Relaxed crystal structures

BaMo6O10 (Pnma), relaxed in r2SCAN+U:
{"group": "Pnma", "cell": {"a": 10.377, "b": 8.844, "c": 9.407}, "sites": [["Ba", "4c", 0.1012, 0.25, 0.0126], ["Mo", "4c", 0.2842, 0.25, 0.6338], ["Mo", "4c", 0.4619, 0.25, 0.116], ["Mo", "8d", 0.0491, 0.0913, 0.6385], ["Mo", "8d", 0.2108, 0.0996, 0.3868], ["O", "4c", 0.285, 0.25, 0.2505], ["O", "4c", 0.4649, 0.25, 0.7363], ["O", "8d", 0.0445, 0.0861, 0.2602], ["O", "8d", 0.1383, 0.5925, 0.0068], ["O", "8d", 0.1231, 0.5731, 0.4948], ["O", "8d", 0.2139, 0.0852, 0.7629]]}
